Relaxed structures from a DFT study of interstitial O in amorphous In-Ga-Zn oxide (In:Ga:Zn = 1:1:2)

They can include metastable forms and reference structures, such as a clean host or a free molecule. Learned potentials proposed many of the starting structures, and made any amorphous part.

A periodic cell (Ga18In18O91Zn36), relaxed in r2SCAN:
163
Lattice="12.6079 0 0 0 12.6079 0 0 0 12.6079" pbc="T T T"
O 9.855 0.123 0.139
Zn 7.849 3.439 0.068
O 1.661 6.2 0.059
O 3.289 11.972 0.071
O 10.964 9.668 0.167
O 5.109 9.793 0.156
Zn 5.341 11.954 0.226
O 8.169 6.328 0.314
O 11.577 6.831 0.257
O 8.166 9.315 0.302
O 1.479 10.012 0.41
In 9.756 7.858 0.576
O 2.517 3.228 0.817
O 7.246 11.937 0.785
Zn 11.697 0.419 0.96
In 2.541 1.059 0.989
Ga 6.139 6.5 0.959
O 7.542 5.218 1.138
Ga 12.461 9.842 1.243
Zn 3.005 6.722 1.298
Zn 3.425 10.189 1.271
Ga 8.472 0.596 1.391
Ga 10.769 3.849 1.415
O 12.548 4.461 1.402
Ga 0.272 6.302 1.421
Zn 6.711 10.005 1.463
O 8.018 2.334 1.61
O 4.544 1.442 1.696
O 4.59 5.715 1.686
O 11.286 2.123 1.824
In 4.569 3.58 1.807
O 12.091 11.43 2.081
O 6.249 7.842 2.197
O 3.308 8.407 2.334
O 12.509 8.463 2.455
O 9.97 4.934 2.608
O 9.597 8.111 2.609
O 4.635 11.131 2.629
In 1.047 3.224 2.681
O 1.384 1.163 2.755
O 1.59 6.289 2.774
O 9.382 0.191 2.944
Ga 4.849 0.29 3.15
Zn 8.149 4.666 3.08
O 6.18 3.827 3.297
Ga 4.735 7.711 3.314
O 7.324 10.214 3.343
Zn 1.597 8.23 3.41
Zn 7.25 2.166 3.466
O 3.017 3.601 3.513
O 6.569 0.456 3.738
In 7.791 8.231 3.716
In 10.539 1.761 3.782
Ga 10.975 8.309 3.786
Ga 12.172 11.284 3.908
Zn 8.169 11.806 4.026
O 12.067 3.397 4.132
Zn 10.925 5.044 4.247
Zn 2.596 5.368 4.189
O 8.826 2.935 4.335
O 7.557 6.166 4.302
Zn 5.596 10.591 4.362
Ga 1.731 0.456 4.481
O 3.605 0.653 4.464
O 11.708 6.782 4.458
O 1.343 11.249 4.517
O 4.274 6.37 4.603
O 11.813 0.31 4.65
O 5.48 8.678 4.685
O 11.265 9.898 4.695
In 5.882 4.974 5.038
Zn 3.561 2.454 5.178
O 1.749 8.311 5.287
O 9.221 8.272 5.281
O 1.589 1.888 5.782
O 1.405 5.007 5.77
O 8.945 11.703 5.818
In 0.456 6.878 6.019
O 5.692 11.559 6.01
In 0.002 3.255 6.111
O 10.168 4.843 6.059
In 8.807 6.429 6.093
Zn 1.854 10.13 6.103
O 4.549 3.804 6.173
Zn 9.865 9.915 6.192
Zn 10.678 12.592 6.231
O 10.716 1.951 6.432
In 8.801 3.145 6.447
In 4.469 7.942 6.394
O 7.241 4.884 6.695
Zn 7.288 12.483 6.693
O 7.274 1.791 6.886
Zn 3.072 4.868 6.947
O 3.707 9.809 6.862
Ga 4.199 11.928 7.014
O 4.145 1.223 7.206
O 2.206 11.962 7.246
O 6.373 7.809 7.391
Zn 5.588 2.47 7.467
O 3.154 6.731 7.5
O 11.764 6.915 7.602
O 11.105 11.325 7.669
In 2.185 1.455 7.89
Zn 7.236 9.384 8.017
O 9.251 9.411 8.035
O 12.135 3.762 8.057
Zn 10.643 5.164 8.149
O 1.174 9.564 8.07
O 9 6.487 8.201
O 2.434 3.647 8.309
O 7.544 11.324 8.345
O 9.353 3.442 8.499
In 6.947 6.055 8.477
In 10.927 1.929 8.578
Zn 0.406 7.948 8.671
In 0.394 11.475 8.667
O 0.298 0.998 8.764
Ga 9.44 11.256 8.756
O 4.564 11.493 8.835
In 3.137 9.921 8.897
Zn 10.069 7.908 8.994
O 9.58 0.446 9.203
Zn 0.892 4.528 9.163
O 5.12 5.731 9.337
O 5.677 2.907 9.427
Zn 7.774 3.178 9.517
In 3.224 6.519 9.627
Zn 3.754 3.214 9.733
O 1.133 6.4 9.732
Zn 6.284 11.494 9.757
O 2.688 1.621 10.133
O 11.703 8.407 10.051
O 6.435 9.428 10.132
O 2.219 11.348 10.145
O 10.948 5.353 10.212
Zn 3.723 0.013 10.332
O 3.663 8.454 10.284
O 7.427 5.015 10.36
O 9.477 10.535 10.556
Zn 0.698 1.608 10.707
O 11.243 2.073 10.714
O 12.366 11.239 10.728
Zn 8.089 9.037 10.948
Zn 9.532 1.011 11.044
O 3.443 4.763 10.974
Ga 5.567 5.042 11.023
Zn 12.204 6.734 11.04
O 9.333 7.616 10.984
Ga 11.189 9.901 10.958
O 5.551 0.128 11.06
O 0.636 3.754 11.073
Zn 9.101 5.697 11.079
Zn 6.007 1.964 11.197
O 7.968 2.175 11.182
Ga 11.324 3.827 11.156
Ga 5.195 8.667 11.309
Ga 1.411 11.406 11.792
O 5.537 6.862 11.865
Ga 2.005 4.451 12.128
O 5.693 3.651 12.32
O 0.791 0.532 12.413
O 9.953 4.068 12.389
Zn 9.091 10.969 12.606

A periodic cell (Ga18In18O91Zn36), relaxed in HSE06:
163
Lattice="12.6079 0 0 0 12.6079 0 0 0 12.6079" pbc="T T T"
Zn 9.149 10.966 0.011
O 9.85 0.14 0.138
Zn 7.839 3.446 0.059
O 1.687 6.143 0.054
O 3.294 11.973 0.097
O 10.983 9.672 0.164
O 5.121 9.792 0.167
Zn 5.34 11.952 0.198
O 8.246 6.314 0.291
O 11.618 6.859 0.276
O 8.203 9.33 0.324
O 1.481 10.029 0.423
In 9.778 7.86 0.584
O 2.527 3.196 0.795
O 7.232 11.949 0.786
Zn 11.699 0.424 0.957
In 2.542 1.048 0.997
Ga 6.084 6.469 0.991
O 7.558 5.298 1.09
Ga 12.465 9.88 1.249
Zn 2.989 6.726 1.316
Zn 3.439 10.197 1.29
Ga 8.459 0.603 1.379
Ga 10.753 3.81 1.416
O 12.542 4.401 1.393
Ga 0.293 6.212 1.375
Zn 6.737 10.028 1.459
O 8.025 2.345 1.601
O 4.528 1.445 1.721
O 4.548 5.665 1.659
In 4.543 3.56 1.811
O 11.288 2.105 1.853
O 12.078 11.455 2.09
O 6.224 7.804 2.224
O 3.304 8.398 2.35
O 12.496 8.578 2.519
O 9.956 4.896 2.599
O 9.595 8.104 2.613
In 1.011 3.178 2.688
O 4.606 11.133 2.674
O 1.395 1.144 2.76
O 1.541 6.314 2.762
O 9.351 0.195 2.934
Zn 8.13 4.673 3.051
Ga 4.841 0.288 3.165
O 6.167 3.827 3.284
Ga 4.721 7.729 3.349
O 7.307 10.193 3.349
Zn 1.58 8.248 3.413
Zn 7.252 2.165 3.457
O 2.964 3.61 3.488
O 6.556 0.461 3.743
In 7.791 8.215 3.7
In 10.516 1.742 3.785
Ga 10.991 8.34 3.758
Ga 12.148 11.284 3.916
Zn 8.152 11.801 4.019
O 12.057 3.392 4.141
Zn 10.904 5.037 4.237
Zn 2.572 5.383 4.167
O 8.827 2.91 4.344
O 7.547 6.152 4.29
Zn 5.587 10.583 4.382
Ga 1.738 0.44 4.49
O 3.598 0.67 4.473
O 11.649 6.794 4.459
O 1.31 11.253 4.543
O 11.775 0.306 4.649
O 4.269 6.357 4.587
O 5.459 8.674 4.72
O 11.209 9.916 4.699
In 5.875 4.974 5.021
Zn 3.521 2.482 5.141
O 1.689 8.302 5.297
O 9.132 8.271 5.307
O 1.575 1.882 5.78
O 1.391 5.017 5.756
O 8.928 11.709 5.817
O 10.14 4.847 6.048
In 0.406 6.862 5.989
O 5.673 11.569 6.021
In 12.602 3.242 6.107
O 4.538 3.802 6.138
In 8.784 6.42 6.086
Zn 1.845 10.109 6.124
Zn 9.807 9.91 6.177
Zn 10.667 12.584 6.242
O 10.719 1.95 6.445
In 8.808 3.138 6.444
In 4.499 7.951 6.439
O 7.219 4.899 6.686
Zn 7.282 12.484 6.706
O 7.281 1.801 6.887
Zn 3.063 4.875 6.927
O 3.694 9.789 6.887
Ga 4.192 11.931 7.033
O 4.143 1.216 7.249
O 2.213 11.966 7.252
Zn 5.585 2.472 7.44
O 6.378 7.816 7.426
O 3.206 6.72 7.508
O 11.783 6.91 7.605
O 11.119 11.35 7.695
In 2.183 1.459 7.881
O 12.14 3.764 8.04
Zn 7.264 9.383 8.041
O 9.269 9.423 8.046
Zn 10.636 5.157 8.139
O 1.18 9.579 8.096
O 8.998 6.489 8.191
O 2.432 3.648 8.286
O 7.559 11.329 8.36
O 9.363 3.441 8.483
In 6.953 6.052 8.47
In 10.935 1.93 8.574
Zn 0.422 7.944 8.669
In 0.4 11.484 8.675
O 0.308 1 8.756
Ga 9.458 11.267 8.764
O 4.568 11.468 8.839
In 3.134 9.92 8.914
Zn 10.084 7.907 8.982
Zn 0.897 4.535 9.15
O 9.59 0.458 9.2
O 5.686 2.925 9.405
O 5.147 5.761 9.359
Zn 7.787 3.185 9.508
In 3.248 6.521 9.625
Zn 3.762 3.221 9.696
O 1.167 6.403 9.727
Zn 6.285 11.476 9.762
O 11.724 8.407 10.047
O 2.696 1.63 10.111
O 10.966 5.351 10.217
O 6.461 9.424 10.164
O 2.238 11.351 10.156
Zn 3.731 0.026 10.293
O 7.445 5.021 10.346
O 3.688 8.452 10.284
O 9.508 10.546 10.562
Zn 0.712 1.607 10.699
O 11.259 2.079 10.695
O 12.393 11.224 10.727
O 5.547 0.139 11.045
Zn 9.543 1.028 11.038
O 3.465 4.756 10.951
Ga 5.594 5.049 11.022
Zn 12.206 6.741 11.033
O 9.375 7.635 10.99
Zn 8.123 9.05 10.974
Ga 11.211 9.893 10.954
O 0.65 3.751 11.06
Zn 9.116 5.717 11.065
Zn 6.021 1.973 11.16
O 7.973 2.182 11.171
Ga 11.341 3.824 11.15
Ga 5.212 8.663 11.322
Ga 1.429 11.409 11.796
O 5.561 6.864 11.887
Ga 2.044 4.413 12.099
O 5.715 3.661 12.309
O 0.804 0.531 12.41
O 9.978 4.034 12.384

A periodic cell (Ga18In18O91Zn36, charge -1, net moment 1 μB), relaxed in r2SCAN:
163
Lattice="12.6079 0 0 0 12.6079 0 0 0 12.6079" pbc="T T T"
O 1.712 6.175 0.023
O 9.837 0.143 0.148
O 5.117 9.788 0.148
O 3.29 11.949 0.065
Zn 7.782 3.478 0.19
O 10.972 9.685 0.171
Zn 5.334 11.931 0.174
O 8.22 6.404 0.29
O 11.618 6.873 0.269
O 8.194 9.33 0.284
O 1.481 10.018 0.398
In 9.762 7.866 0.601
O 2.558 3.213 0.764
O 7.226 11.904 0.763
Zn 11.69 0.435 0.936
In 2.579 1.063 0.966
Ga 6.399 6.413 0.982
Zn 3.057 6.729 1.229
Ga 12.468 9.896 1.241
O 12.602 4.418 1.31
Zn 3.437 10.176 1.28
Ga 8.434 0.542 1.428
Ga 10.808 3.864 1.4
Ga 0.321 6.251 1.359
Zn 6.719 9.957 1.447
O 7.186 4.815 1.551
O 4.566 1.443 1.663
O 7.995 2.265 1.654
O 11.325 2.139 1.843
In 4.584 3.634 1.756
O 4.645 5.822 1.814
O 12.1 11.482 2.081
O 6.335 7.843 2.161
O 3.344 8.388 2.307
O 12.531 8.591 2.515
O 10.119 5.029 2.586
O 9.617 8.148 2.641
In 0.981 3.156 2.657
O 1.557 6.34 2.742
O 4.577 11.136 2.663
O 1.442 1.133 2.757
O 9.401 0.16 2.954
Ga 4.891 0.292 3.116
Zn 8.323 4.723 3.101
Ga 4.778 7.548 3.211
O 7.307 10.217 3.333
O 2.89 3.67 3.424
Zn 1.645 8.261 3.381
Zn 7.185 2.215 3.469
O 6.613 0.432 3.692
O 5.646 3.424 3.651
In 7.777 8.235 3.722
In 10.487 1.778 3.775
Ga 11.037 8.382 3.758
Ga 12.192 11.344 3.913
Zn 8.162 11.79 4.035
O 12.036 3.405 4.133
Zn 2.525 5.401 4.168
O 8.781 3.032 4.287
Zn 10.998 5.104 4.278
O 7.542 6.117 4.299
Zn 5.557 10.53 4.335
Ga 1.843 0.512 4.509
O 3.701 0.755 4.473
O 11.69 6.864 4.524
O 1.362 11.321 4.532
O 4.249 6.32 4.631
O 5.458 8.601 4.604
O 11.751 0.341 4.652
O 11.259 9.956 4.714
Zn 3.91 2.634 4.795
In 5.882 4.957 5.077
O 1.77 8.337 5.271
O 9.119 8.305 5.326
O 1.552 1.875 5.797
O 1.356 5.031 5.765
O 8.926 11.706 5.832
O 5.686 11.506 5.994
In 12.599 3.233 6.107
O 10.151 4.858 6.051
In 8.792 6.442 6.097
In 0.474 6.929 6.051
Zn 1.869 10.158 6.093
O 4.53 3.792 6.242
Zn 9.843 9.927 6.181
Zn 10.657 12.596 6.228
In 4.439 7.916 6.33
O 10.659 1.967 6.424
In 8.776 3.165 6.445
O 7.242 4.893 6.72
Zn 7.258 12.478 6.676
O 7.246 1.792 6.785
Zn 3.028 4.845 6.918
O 3.704 9.774 6.87
Ga 4.229 11.857 7.063
O 2.225 11.943 7.236
O 4.223 1.104 7.434
O 6.356 7.813 7.357
Zn 5.58 2.454 7.461
O 3.111 6.725 7.48
O 11.744 6.939 7.615
O 11.104 11.38 7.702
In 2.215 1.465 7.82
O 12.102 3.764 8.046
Zn 7.24 9.381 7.973
O 9.261 9.429 8.033
O 1.168 9.562 8.066
Zn 10.615 5.162 8.158
O 8.996 6.501 8.2
O 2.415 3.639 8.306
O 7.533 11.316 8.341
O 9.329 3.439 8.503
In 6.941 6.09 8.488
In 10.909 1.915 8.574
O 0.313 1.021 8.74
Zn 0.409 7.95 8.682
In 0.417 11.495 8.667
Ga 9.433 11.277 8.761
In 3.127 9.851 8.918
O 4.591 11.356 8.868
Zn 10.095 7.918 8.963
Zn 0.873 4.514 9.146
O 9.527 0.471 9.227
O 5.119 5.789 9.347
O 5.699 2.936 9.418
Zn 7.772 3.238 9.567
In 3.194 6.5 9.602
Zn 3.766 3.194 9.707
O 1.102 6.389 9.725
Zn 6.301 11.426 9.79
O 2.7 1.616 10.137
O 11.719 8.434 10.053
O 6.445 9.364 10.149
O 2.228 11.341 10.123
Zn 3.749 0.016 10.221
O 10.919 5.349 10.221
O 3.655 8.41 10.329
O 7.41 5.063 10.368
O 9.487 10.545 10.551
Zn 0.717 1.606 10.682
O 11.231 2.065 10.707
O 12.381 11.262 10.73
O 3.426 4.756 10.923
O 9.39 7.626 10.944
Zn 8.116 9.015 10.939
O 5.56 0.132 11.022
O 0.627 3.74 11.045
Ga 5.542 5.075 11.03
Zn 12.155 6.74 11.022
Ga 11.204 9.925 10.963
Zn 9.49 1.065 11.07
Ga 11.315 3.819 11.145
Zn 5.999 1.975 11.189
Zn 9.069 5.713 11.164
O 7.95 2.254 11.252
Ga 5.209 8.602 11.343
Ga 1.447 11.422 11.786
O 5.534 6.818 11.952
Ga 2.011 4.417 12.09
O 5.604 3.65 12.287
O 0.804 0.547 12.406
O 9.966 4.059 12.4
Zn 9.095 10.984 12.581

A periodic cell (Ga18In18O91Zn36, charge -1, net moment 1 μB), relaxed in HSE06:
163
Lattice="12.6079 0 0 0 12.6079 0 0 0 12.6079" pbc="T T T"
O 1.733 6.143 0.029
O 9.831 0.15 0.145
Zn 5.326 11.928 0.149
O 3.286 11.958 0.094
Zn 7.751 3.464 0.181
O 10.991 9.682 0.167
O 5.12 9.786 0.153
O 8.201 6.429 0.316
O 11.64 6.874 0.279
O 8.226 9.335 0.31
O 1.484 10.033 0.404
In 9.782 7.862 0.603
O 2.576 3.196 0.738
O 7.213 11.903 0.761
Zn 11.69 0.442 0.937
In 2.571 1.065 0.975
Ga 6.359 6.404 1.002
Ga 12.476 9.918 1.243
O 0 4.387 1.323
Ga 0.34 6.207 1.336
Zn 3.062 6.719 1.254
Zn 3.446 10.183 1.294
Ga 8.418 0.541 1.412
Ga 10.807 3.858 1.392
Zn 6.735 9.975 1.445
O 7.232 4.843 1.514
O 7.97 2.256 1.644
O 4.545 1.444 1.682
In 4.567 3.617 1.736
O 11.3 2.137 1.847
O 4.638 5.767 1.776
O 12.092 11.493 2.085
O 6.308 7.821 2.194
O 3.345 8.38 2.325
O 12.535 8.644 2.534
O 10.119 5.007 2.583
O 9.625 8.139 2.639
In 0.964 3.144 2.681
O 1.538 6.354 2.737
O 4.557 11.134 2.697
O 1.438 1.138 2.761
O 9.372 0.164 2.938
Ga 4.878 0.287 3.122
Zn 8.323 4.722 3.095
Ga 4.771 7.589 3.258
O 7.298 10.196 3.338
O 2.865 3.676 3.405
Zn 1.637 8.267 3.387
Zn 7.174 2.203 3.463
O 5.644 3.436 3.628
O 6.593 0.424 3.702
In 7.79 8.221 3.702
Ga 11.052 8.394 3.737
In 10.463 1.769 3.759
Ga 12.17 11.348 3.917
Zn 8.152 11.784 4.025
O 12.027 3.393 4.142
Zn 2.527 5.41 4.153
O 8.777 3.013 4.287
Zn 10.986 5.094 4.276
O 7.536 6.107 4.293
Zn 5.558 10.533 4.355
Ga 1.839 0.511 4.514
O 3.688 0.768 4.471
O 11.655 6.867 4.516
O 11.703 0.341 4.641
O 4.259 6.322 4.617
O 5.446 8.612 4.65
O 1.33 11.335 4.553
O 11.223 9.961 4.703
Zn 3.919 2.65 4.751
In 5.878 4.957 5.06
O 1.708 8.339 5.279
O 9.053 8.297 5.345
O 1.352 5.035 5.748
O 1.52 1.856 5.807
O 8.912 11.7 5.827
O 10.123 4.862 6.04
In 0.441 6.909 6.021
O 5.667 11.523 6.008
In 12.589 3.216 6.105
In 8.769 6.434 6.097
Zn 1.859 10.148 6.11
O 4.531 3.792 6.212
Zn 9.809 9.916 6.169
Zn 10.641 12.594 6.234
O 10.658 1.965 6.441
In 8.78 3.159 6.441
In 4.476 7.923 6.378
O 7.226 4.905 6.711
Zn 7.257 12.475 6.687
O 7.253 1.799 6.78
Zn 3.026 4.842 6.9
O 3.691 9.756 6.889
Ga 4.219 11.864 7.076
O 2.234 11.946 7.244
Zn 5.577 2.452 7.439
O 6.366 7.815 7.394
O 4.213 1.107 7.467
O 3.167 6.709 7.481
O 11.77 6.929 7.607
O 11.114 11.397 7.716
In 2.208 1.468 7.816
O 12.107 3.764 8.03
Zn 7.272 9.377 7.993
O 9.281 9.434 8.042
Zn 10.613 5.159 8.146
O 1.167 9.581 8.092
O 8.992 6.501 8.192
O 2.412 3.639 8.285
O 7.551 11.318 8.354
O 9.334 3.439 8.488
In 6.948 6.08 8.487
In 10.914 1.92 8.573
O 0.318 1.02 8.738
Zn 0.412 7.952 8.678
In 0.418 11.504 8.676
Ga 9.45 11.281 8.769
In 3.118 9.862 8.927
O 4.594 11.343 8.865
Zn 10.089 7.912 8.98
Zn 0.878 4.526 9.133
O 9.546 0.475 9.227
O 5.707 2.947 9.398
O 5.142 5.804 9.364
Zn 7.782 3.248 9.564
In 3.219 6.507 9.593
Zn 3.77 3.206 9.679
O 1.137 6.397 9.717
Zn 6.299 11.41 9.788
O 2.704 1.629 10.12
O 11.73 8.43 10.053
O 2.244 11.353 10.132
Zn 3.757 0.034 10.181
O 10.944 5.354 10.21
O 6.466 9.364 10.179
O 3.673 8.415 10.312
O 7.423 5.069 10.371
O 9.512 10.545 10.557
Zn 0.729 1.612 10.676
O 11.24 2.08 10.693
O 12.405 11.247 10.73
O 3.441 4.76 10.902
O 5.555 0.135 11.008
O 0.638 3.747 11.037
Ga 5.557 5.083 11.034
Zn 12.165 6.746 11.017
O 9.405 7.624 10.967
Zn 8.139 9.023 10.97
Ga 11.224 9.917 10.959
Zn 9.503 1.077 11.064
Zn 6.009 1.976 11.149
Ga 11.333 3.828 11.131
O 7.956 2.256 11.241
Zn 9.082 5.714 11.172
Ga 5.213 8.603 11.345
Ga 1.466 11.431 11.791
O 5.538 6.825 11.958
Ga 2.04 4.402 12.068
O 5.61 3.648 12.273
O 0.811 0.55 12.404
O 9.994 4.075 12.387
Zn 9.145 10.975 12.594

A periodic cell (Ga18In18O91Zn36, charge -2), relaxed in r2SCAN:
163
Lattice="12.6079 0 0 0 12.6079 0 0 0 12.6079" pbc="T T T"
O 1.624 6.178 0.041
O 3.294 11.953 0.127
O 9.843 0.134 0.155
O 10.961 9.691 0.2
O 5.101 9.783 0.169
Zn 5.328 11.929 0.184
Zn 7.5 3.361 0.252
O 11.576 6.895 0.321
O 8.161 9.36 0.277
O 1.479 9.997 0.412
In 9.708 7.901 0.627
O 8.264 6.358 0.666
O 2.564 3.26 0.807
O 7.217 11.939 0.757
Zn 11.703 0.38 0.924
In 2.618 1.107 0.987
Ga 6.355 6.414 0.977
Zn 2.923 6.832 1.243
Ga 12.465 9.876 1.257
Zn 3.433 10.207 1.328
Ga 10.746 3.743 1.398
O 12.537 4.385 1.36
Ga 0.244 6.207 1.406
Ga 8.443 0.53 1.471
Zn 6.706 9.966 1.466
O 6.686 4.638 1.581
O 4.592 1.508 1.682
O 8.185 2.305 1.681
O 11.365 2.067 1.841
In 4.644 3.714 1.833
O 4.492 5.954 1.858
O 12.151 11.466 2.109
O 6.3 7.859 2.165
O 3.281 8.453 2.361
Zn 8.261 5.329 2.508
O 10.039 4.841 2.629
O 12.492 8.594 2.555
In 1 3.166 2.683
O 9.561 8.153 2.686
O 4.603 11.198 2.666
O 1.482 1.143 2.783
O 1.492 6.346 2.782
O 9.459 0.034 2.92
Ga 4.954 0.357 3.125
Ga 4.736 7.529 3.193
O 7.284 10.255 3.347
Zn 1.602 8.28 3.421
Zn 7.303 2.346 3.481
O 2.912 3.684 3.459
O 6.697 0.513 3.614
In 10.526 1.673 3.756
O 5.639 3.342 3.771
In 7.71 8.28 3.781
Ga 10.998 8.362 3.777
Ga 12.217 11.3 3.941
Zn 8.159 11.825 4.067
O 12.056 3.35 4.155
Zn 2.533 5.417 4.184
O 7.568 6.13 4.219
Zn 10.901 4.969 4.295
Zn 5.524 10.548 4.33
Ga 1.879 0.502 4.522
O 3.74 0.753 4.497
O 8.903 2.751 4.456
O 11.552 6.789 4.526
O 1.394 11.303 4.548
O 5.439 8.611 4.588
O 11.776 0.288 4.695
O 4.268 6.316 4.663
Zn 3.946 2.638 4.83
O 11.27 9.919 4.755
In 5.937 4.948 5.066
O 1.665 8.322 5.306
O 9.057 8.312 5.383
O 1.567 1.856 5.82
O 1.353 5.02 5.776
O 8.941 11.692 5.858
In 0.382 6.873 6.018
O 5.693 11.531 5.981
In 12.593 3.201 6.139
O 10.187 4.794 6.109
In 8.85 6.391 6.056
Zn 1.854 10.132 6.121
Zn 9.857 9.907 6.22
O 4.552 3.819 6.279
In 4.476 7.902 6.339
Zn 10.675 12.576 6.271
O 10.754 1.91 6.549
In 8.828 3.082 6.507
O 7.291 4.899 6.695
Zn 7.276 12.465 6.714
O 7.266 1.761 6.914
Zn 3.032 4.851 6.924
O 3.702 9.758 6.852
Ga 4.231 11.862 7.051
O 2.238 11.937 7.26
O 6.37 7.809 7.369
O 4.231 1.101 7.466
Zn 5.579 2.473 7.455
O 3.141 6.729 7.483
O 11.736 6.931 7.632
O 11.127 11.364 7.748
In 2.225 1.473 7.84
Zn 7.301 9.349 7.958
O 12.134 3.756 8.084
O 9.3 9.406 8.076
O 1.174 9.561 8.099
Zn 10.623 5.145 8.216
O 9.014 6.488 8.175
O 2.424 3.646 8.324
O 7.56 11.285 8.354
In 6.988 6.076 8.49
O 9.358 3.426 8.559
In 10.953 1.899 8.652
Zn 0.394 7.943 8.688
In 0.436 11.489 8.712
O 0.359 1.009 8.81
O 4.607 11.333 8.843
Ga 9.457 11.262 8.799
In 3.138 9.84 8.913
Zn 10.076 7.865 9.049
Zn 0.884 4.547 9.169
O 9.556 0.451 9.285
O 5.152 5.792 9.333
O 5.711 2.973 9.389
Zn 7.803 3.264 9.623
In 3.221 6.513 9.588
Zn 3.775 3.222 9.723
O 1.132 6.413 9.738
Zn 6.308 11.369 9.787
O 11.728 8.427 10.093
Zn 3.763 0.008 10.172
O 2.748 1.626 10.174
O 11.002 5.371 10.229
O 6.448 9.347 10.166
O 2.26 11.326 10.155
O 3.665 8.415 10.34
O 7.436 5.08 10.429
O 9.494 10.513 10.575
Zn 0.761 1.624 10.729
O 11.25 2.075 10.769
O 12.402 11.254 10.772
O 3.422 4.803 10.923
Zn 8.12 8.973 10.941
O 5.555 0.072 11.005
Ga 5.555 5.053 11.004
O 9.356 7.556 10.98
Ga 11.218 9.92 10.996
Zn 9.486 1.097 11.112
Zn 5.962 1.918 11.076
O 0.666 3.73 11.066
Zn 12.177 6.751 11.08
Ga 11.352 3.847 11.155
O 7.91 2.231 11.282
Zn 9.011 5.686 11.44
Ga 5.212 8.601 11.363
Ga 1.48 11.423 11.823
O 5.566 6.808 11.934
Ga 2.034 4.44 12.11
O 5.51 3.562 12.162
O 0.84 0.547 12.431
O 9.988 4.085 12.385
Zn 9.056 11.008 12.56
